Relaxed crystal structures

Mn2CoNi (Fm-3m), relaxed in r2SCAN:
{"group": "Fm-3m", "cell": {"a": 5.764}, "sites": [["Co", "4a", 0, 0, 0], ["Ni", "4b", 0.5, 0.5, 0.5], ["Mn", "8c", 0.25, 0.25, 0.25]]}

Mn2CoNi (P4/mmm), relaxed in r2SCAN:
{"group": "P4/mmm", "cell": {"a": 2.879, "c": 5.778}, "sites": [["Co", "1a", 0, 0, 0], ["Ni", "1b", 0, 0, 0.5], ["Mn", "2h", 0.5, 0.5, 0.2435]]}

Mn2CoPd (Fm-3m), relaxed in r2SCAN:
{"group": "Fm-3m", "cell": {"a": 5.994}, "sites": [["Co", "4a", 0, 0, 0], ["Pd", "4b", 0.5, 0.5, 0.5], ["Mn", "8c", 0.25, 0.25, 0.25]]}

Mn2CoNi (Imm2), relaxed in r2SCAN:
{"group": "Imm2", "cell": {"a": 3.078, "b": 3.955, "c": 7.964}, "sites": [["Mn", "2a", 0, 0, 0], ["Mn", "2b", 0, 0.5, 0.2426], ["Co", "2a", 0, 0, 0.497], ["Ni", "2b", 0, 0.5, 0.7509]]}

Mn2CoNi (P4/mmm), relaxed in r2SCAN:
{"group": "P4/mmm", "cell": {"a": 4.078, "c": 2.877}, "sites": [["Co", "1a", 0, 0, 0], ["Ni", "1c", 0.5, 0.5, 0], ["Mn", "2e", 0, 0.5, 0.5]]}
